Relaxed crystal structures

VO(AsO4) (Pnma), relaxed in r2SCAN+rVV10:
{"group": "Pnma", "cell": {"a": 7.715, "b": 6.338, "c": 7.161}, "sites": [["V", "4c", 0.1663, 0.25, 0.2431], ["As", "4c", 0.3817, 0.25, 0.6278], ["O", "4c", 0.0638, 0.25, 0.0015], ["O", "4c", 0.1969, 0.25, 0.4999], ["O", "4c", 0.3607, 0.25, 0.1753], ["O", "8d", 0.1152, 0.5394, 0.2686]]}

V2O5 (C2/m), relaxed in r2SCAN+rVV10:
{"group": "C2/m", "cell": {"a": 11.613, "b": 3.588, "c": 8.867, "beta": 109.26}, "sites": [["V", "4i", 0.9817, 0, 0.1853], ["V", "4i", 0.2728, 0, 0.1895], ["O", "4i", 0.4325, 0, 0.1491], ["O", "4i", 0.1084, 0, 0.1107], ["O", "4i", 0.7953, 0, 0.1398], ["O", "4i", 0.0438, 0, 0.3701], ["O", "4i", 0.3044, 0, 0.3742]]}

VO(AsO4) (P4/nmm), relaxed in r2SCAN+rVV10:
{"group": "P4/nmm", "origin": 2, "cell": {"a": 6.318, "c": 4.275}, "sites": [["As", "2a", 0.75, 0.25, 0], ["V", "2c", 0.25, 0.25, 0.3117], ["O", "2c", 0.25, 0.25, 0.6829], ["O", "8i", 0.25, 0.5395, 0.2358]]}

V2O5 (P21/m), relaxed in r2SCAN+rVV10:
{"group": "P2_1/m", "cell": {"a": 7.043, "b": 3.537, "c": 6.261, "beta": 89.54}, "sites": [["V", "2e", 0.0998, 0.25, 0.1954], ["V", "2e", 0.2819, 0.25, 0.742], ["O", "2e", 0.9675, 0.25, 0.8542], ["O", "2e", 0.8043, 0.25, 0.261], ["O", "2e", 0.3017, 0.25, 0.0369], ["O", "2e", 0.1758, 0.25, 0.4397], ["O", "2e", 0.4962, 0.25, 0.6765]]}

NbVO5 (P21/m), relaxed in r2SCAN+rVV10:
{"group": "P2_1/m", "cell": {"a": 7.09, "b": 3.67, "c": 6.405, "beta": 88.69}, "sites": [["V", "2e", 0.0998, 0.25, 0.1764], ["Nb", "2e", 0.2924, 0.25, 0.7118], ["O", "2e", 0.9666, 0.25, 0.8633], ["O", "2e", 0.8052, 0.25, 0.2649], ["O", "2e", 0.3008, 0.25, 0.0311], ["O", "2e", 0.168, 0.25, 0.421], ["O", "2e", 0.5299, 0.25, 0.6634]]}

VSbO5 (P21/m), relaxed in r2SCAN+rVV10:
{"group": "P2_1/m", "cell": {"a": 6.702, "b": 3.827, "c": 6.327, "beta": 89.83}, "sites": [["Sb", "2e", 0.0877, 0.25, 0.2013], ["V", "2e", 0.3002, 0.25, 0.7396], ["O", "2e", 0.9676, 0.25, 0.8619], ["O", "2e", 0.792, 0.25, 0.2486], ["O", "2e", 0.323, 0.25, 0.0282], ["O", "2e", 0.1719, 0.25, 0.4801], ["O", "2e", 0.5264, 0.25, 0.6779]]}

V2O5 (C2/c), relaxed in r2SCAN+rVV10:
{"group": "C2/c", "cell": {"a": 11.832, "b": 4.629, "c": 5.302, "beta": 104.09}, "sites": [["V", "8f", 0.141, 0.238, 0.2398], ["O", "4e", 0, 0.111, 0.25], ["O", "8f", 0.1087, 0.5634, 0.4784], ["O", "8f", 0.296, 0.4299, 0.3675]]}

VSbO5 (P2/c), relaxed in r2SCAN+rVV10:
{"group": "P2/c", "cell": {"a": 12.217, "b": 4.717, "c": 5.396, "beta": 104.17}, "sites": [["V", "4g", 0.1364, 0.2402, 0.2359], ["Sb", "4g", 0.6434, 0.7552, 0.2812], ["O", "2e", 0, 0.1194, 0.25], ["O", "2f", 0.5, 0.5745, 0.25], ["O", "4g", 0.1063, 0.5632, 0.4817], ["O", "4g", 0.6056, 0.089, 0.4465], ["O", "4g", 0.2877, 0.4171, 0.3701], ["O", "4g", 0.8059, 0.9311, 0.3733]]}

VSbO5 (P21/c), relaxed in r2SCAN+rVV10:
{"group": "P2_1/c", "cell": {"a": 12.258, "b": 4.696, "c": 5.402, "beta": 104.35}, "sites": [["V", "4e", 0.8966, 0.9885, 0.2378], ["Sb", "4e", 0.3827, 0.5076, 0.277], ["O", "4e", 0.7632, 0.8446, 0.2537], ["O", "4e", 0.8632, 0.3115, 0.4852], ["O", "4e", 0.0424, 0.185, 0.3695], ["O", "4e", 0.3469, 0.8465, 0.4393], ["O", "4e", 0.549, 0.667, 0.3747]]}

VSbO5 (C2/c), relaxed in r2SCAN+rVV10:
{"group": "C2/c", "cell": {"a": 6.97, "b": 8.627, "c": 7.155, "beta": 113.28}, "sites": [["V", "4e", 0, 0.3344, 0.25], ["Sb", "4a", 0, 0, 0], ["O", "4e", 0, 0.919, 0.25], ["O", "8f", 0.0863, 0.2125, 0.114], ["O", "8f", 0.2004, 0.4451, 0.4132]]}

VSbO5 (P41212), relaxed in r2SCAN+rVV10:
{"group": "P4_12_12", "cell": {"a": 9.244, "c": 5.031}, "sites": [["Sb", "4a", 0.0974, 0.0974, 0], ["V", "4a", 0.7165, 0.7165, 0], ["O", "4a", 0.4445, 0.4445, 0], ["O", "8b", 0.1682, 0.2503, 0.7567], ["O", "8b", 0.2388, 0.9618, 0.8336]]}

VSbO5 (P212121), relaxed in r2SCAN+rVV10:
{"group": "P2_12_12_1", "cell": {"a": 9.486, "b": 8.872, "c": 5.004}, "sites": [["Sb", "4a", 0.3457, 0.099, 0.1297], ["V", "4a", 0.4691, 0.7819, 0.8545], ["O", "4a", 0.2803, 0.9264, 0.3285], ["O", "4a", 0.4339, 0.2677, 0.9332], ["O", "4a", 0.4801, 0.1482, 0.4214], ["O", "4a", 0.4911, 0.9614, 0.9699], ["O", "4a", 0.207, 0.2413, 0.29]]}
